Relaxed surfaces of VNb2Te4 (P21/m)

Miller indices refer to the conventional cell with roughly a = 10.6 Å, b = 3.7 Å, c = 10.6 Å, beta = 120.0°. A slab's termination, or an adsorbate's site, needn't be the most stable one. Unless it was free, the lattice is the bulk crystal's, which may come from another functional.

A (001) slab (16 Nb, 32 Te and 8 V atoms), relaxed in r2SCAN+rVV10 with the first 22 atoms held:
56
Lattice="7.4182 0 0 0.0114 10.6176 0 0 0 31.765" pbc="T T F"
Nb 0.955 7.352 12.005
Nb 4.664 7.352 12.005
Nb 2.8 1.386 12.934
Nb 6.509 1.386 12.934
Nb 0.954 3.696 13.171
Nb 4.663 3.696 13.171
Nb 2.811 8.348 14.1
Nb 6.52 8.348 14.1
Te 0.958 6.322 14.596
Te 4.668 6.322 14.596
Te 0.954 10.517 14.592
Te 4.663 10.517 14.592
Te 2.814 3.072 15.167
Te 6.523 3.072 15.167
V 2.792 0.555 16.598
V 6.501 0.555 16.598
Te 2.833 8.507 17.085
Te 6.542 8.507 17.085
Te 0.966 1.658 18.228
Te 4.675 1.658 18.228
V 1.007 9.609 18.715
V 4.716 9.609 18.715
V 2.934 5.863 7.695
V 6.643 5.863 7.695
Te 2.709 3.315 7.757
Te 6.418 3.315 7.757
Te 1.044 7.267 8.949
Te 4.753 7.267 8.949
V 0.891 4.489 9.462
V 4.6 4.489 9.462
Te 0.936 1.999 10.945
Te 4.645 1.999 10.945
Te 2.8 5.182 11.492
Te 6.509 5.182 11.492
Te 2.814 9.37 11.505
Te 6.523 9.37 11.505
Te 0.987 7.179 20.29
Te 4.696 7.179 20.29
Te 2.839 3.976 20.558
Te 6.548 3.976 20.558
Te 2.854 10.352 20.736
Te 6.563 10.352 20.736
Nb 0.985 1.936 21.149
Nb 4.694 1.936 21.149
Nb 2.846 6.47 22.274
Nb 6.555 6.47 22.274
Nb 0.999 8.937 22.438
Nb 4.708 8.937 22.438
Nb 2.844 3.035 23.123
Nb 6.553 3.035 23.123
Te 0.99 1.055 23.833
Te 4.699 1.055 23.833
Te 0.989 5.023 24.01
Te 4.698 5.023 24.01
Te 2.851 8.245 24.398
Te 6.56 8.245 24.398

A (10-1) slab (16 Nb, 32 Te and 8 V atoms), relaxed in r2SCAN+rVV10 with the first 22 atoms held:
56
Lattice="7.4182 0 0 0.045 10.5178 0 0 0 31.7611" pbc="T T F"
V 2.792 7.404 11.796
V 6.501 7.404 11.796
Nb 0.944 1.536 12.921
Nb 4.653 1.536 12.921
Nb 2.799 3.852 13.062
Nb 6.508 3.852 13.062
V 0.996 8.501 14.188
V 4.705 8.501 14.188
Te 2.822 6.542 14.365
Te 6.531 6.542 14.365
Te 2.8 0.057 14.582
Te 6.509 0.057 14.582
Te 0.947 3.307 15.075
Te 4.656 3.307 15.075
Nb 0.943 0.79 16.686
Nb 4.652 0.79 16.686
Te 0.974 8.538 17.083
Te 4.683 8.538 17.083
Te 2.802 2.236 18.196
Te 6.511 2.236 18.196
Nb 2.834 9.984 18.594
Nb 6.543 9.984 18.594
Te 0.944 3.128 7.596
Te 4.653 3.128 7.596
Nb 0.95 5.8 7.553
Nb 4.659 5.8 7.553
Te 2.807 7.389 8.844
Te 6.516 7.389 8.844
Nb 2.8 4.558 9.199
Nb 6.509 4.558 9.199
Te 2.797 2.077 10.903
Te 6.506 2.077 10.903
Te 0.941 5.322 11.382
Te 4.65 5.322 11.382
Te 0.966 9.365 11.621
Te 4.675 9.365 11.621
Te 2.837 7.558 20.323
Te 6.547 7.558 20.323
Te 0.938 0.294 20.698
Te 4.647 0.294 20.698
Te 0.973 4.384 20.724
Te 4.682 4.384 20.724
V 2.804 2.385 21.032
V 6.513 2.385 21.032
Nb 0.972 6.928 22.329
Nb 4.681 6.928 22.329
Nb 2.834 9.41 22.379
Nb 6.543 9.41 22.379
V 0.93 3.628 23.225
V 4.639 3.628 23.225
Te 2.782 1.667 23.664
Te 6.491 1.667 23.664
Te 2.828 5.511 24.069
Te 6.537 5.511 24.069
Te 0.978 8.804 24.363
Te 4.687 8.804 24.363

A (100) slab (16 Nb, 32 Te and 8 V atoms), relaxed in r2SCAN+rVV10 with the first 22 atoms held:
56
Lattice="7.4182 0 0 -0.0337 10.744 0 0 0 31.3056" pbc="T T F"
Nb 0.91 6.014 12.883
Nb 4.619 6.014 12.883
Te 0.913 3.262 13.335
Te 4.623 3.262 13.335
Te 2.762 7.482 14.363
Te 6.471 7.482 14.363
Nb 2.766 4.73 14.816
Nb 6.475 4.73 14.816
Te 2.788 2.254 16.49
Te 6.497 2.254 16.49
Te 0.909 5.426 16.928
Te 4.618 5.426 16.928
Te 0.907 9.645 16.855
Te 4.616 9.645 16.855
Nb 2.767 7.614 17.348
Nb 6.476 7.614 17.348
V 0.962 1.425 18.274
V 4.671 1.425 18.274
V 2.759 4.045 18.524
V 6.468 4.045 18.524
Nb 0.92 8.601 19.45
Nb 4.629 8.601 19.45
Te 2.767 7.421 7.373
Te 6.476 7.421 7.373
Te 0.849 10.643 7.557
Te 4.558 10.643 7.557
Te 0.896 3.838 7.737
Te 4.605 3.838 7.737
Nb 2.747 1.862 8.462
Nb 6.456 1.862 8.462
V 0.944 6.486 9.103
V 4.654 6.486 9.103
V 2.676 9.364 9.276
V 6.385 9.364 9.276
Nb 0.912 2.987 10.444
Nb 4.621 2.987 10.444
Te 2.774 5.201 10.772
Te 6.483 5.201 10.772
Te 2.768 0.938 11.027
Te 6.477 0.938 11.027
Te 0.864 8.391 11.031
Te 4.573 8.391 11.031
Te 2.811 0.05 19.892
Te 6.52 0.05 19.892
Te 2.778 6.576 19.95
Te 6.487 6.576 19.95
Te 0.932 3.223 20.313
Te 4.641 3.223 20.313
Nb 0.955 0.791 22.077
Nb 4.664 0.791 22.077
Te 0.924 8.725 22.493
Te 4.633 8.725 22.493
Te 2.809 2.266 23.648
Te 6.518 2.266 23.648
Nb 2.778 10.341 23.758
Nb 6.487 10.341 23.758

A (20-1) slab (16 Nb, 32 Te and 8 V atoms), relaxed in r2SCAN+rVV10:
56
Lattice="7.4182 0 0 -0.0787 18.4223 0 0 0 25.294" pbc="T T F"
Te 0.925 2.94 7.23
Te 4.634 2.94 7.23
V 2.777 1.095 8.207
V 6.487 1.095 8.207
Te 0.846 17.471 8.291
Te 4.555 17.471 8.291
Te 0.854 12.469 8.398
Te 4.563 12.469 8.398
Nb 2.781 4.227 9.032
Nb 6.49 4.227 9.032
Te 0.923 6.292 9.391
Te 4.633 6.292 9.391
Nb 0.85 14.961 9.476
Nb 4.559 14.961 9.476
Nb 2.706 12.907 10.458
Nb 6.415 12.907 10.458
Te 2.782 2.078 10.766
Te 6.491 2.078 10.766
Te 2.758 9.774 10.784
Te 6.467 9.774 10.784
Nb 0.929 4.149 11.282
Nb 4.638 4.149 11.282
Te 2.703 15.565 11.398
Te 6.412 15.565 11.398
V 0.946 8.06 11.838
V 4.655 8.06 11.838
Te 2.785 5.989 12.63
Te 6.494 5.989 12.63
Te 0.845 12.433 12.664
Te 4.554 12.433 12.664
V 2.684 10.362 13.456
V 6.393 10.362 13.456
Te 0.928 2.858 13.896
Te 4.637 2.858 13.896
Nb 2.701 14.273 14.012
Nb 6.41 14.273 14.012
Te 0.872 8.648 14.51
Te 4.581 8.648 14.51
Te 0.848 16.344 14.528
Te 4.557 16.344 14.528
Nb 0.924 5.515 14.836
Nb 4.633 5.515 14.836
Nb 2.781 3.461 15.818
Nb 6.49 3.461 15.818
Te 2.707 12.131 15.903
Te 6.416 12.131 15.903
Nb 0.849 14.195 16.262
Nb 4.558 14.195 16.262
Te 2.776 5.953 16.896
Te 6.486 5.953 16.896
Te 2.784 0.951 17.003
Te 6.493 0.951 17.003
V 0.853 17.328 17.087
V 4.562 17.328 17.087
Te 2.705 15.483 18.064
Te 6.414 15.483 18.064
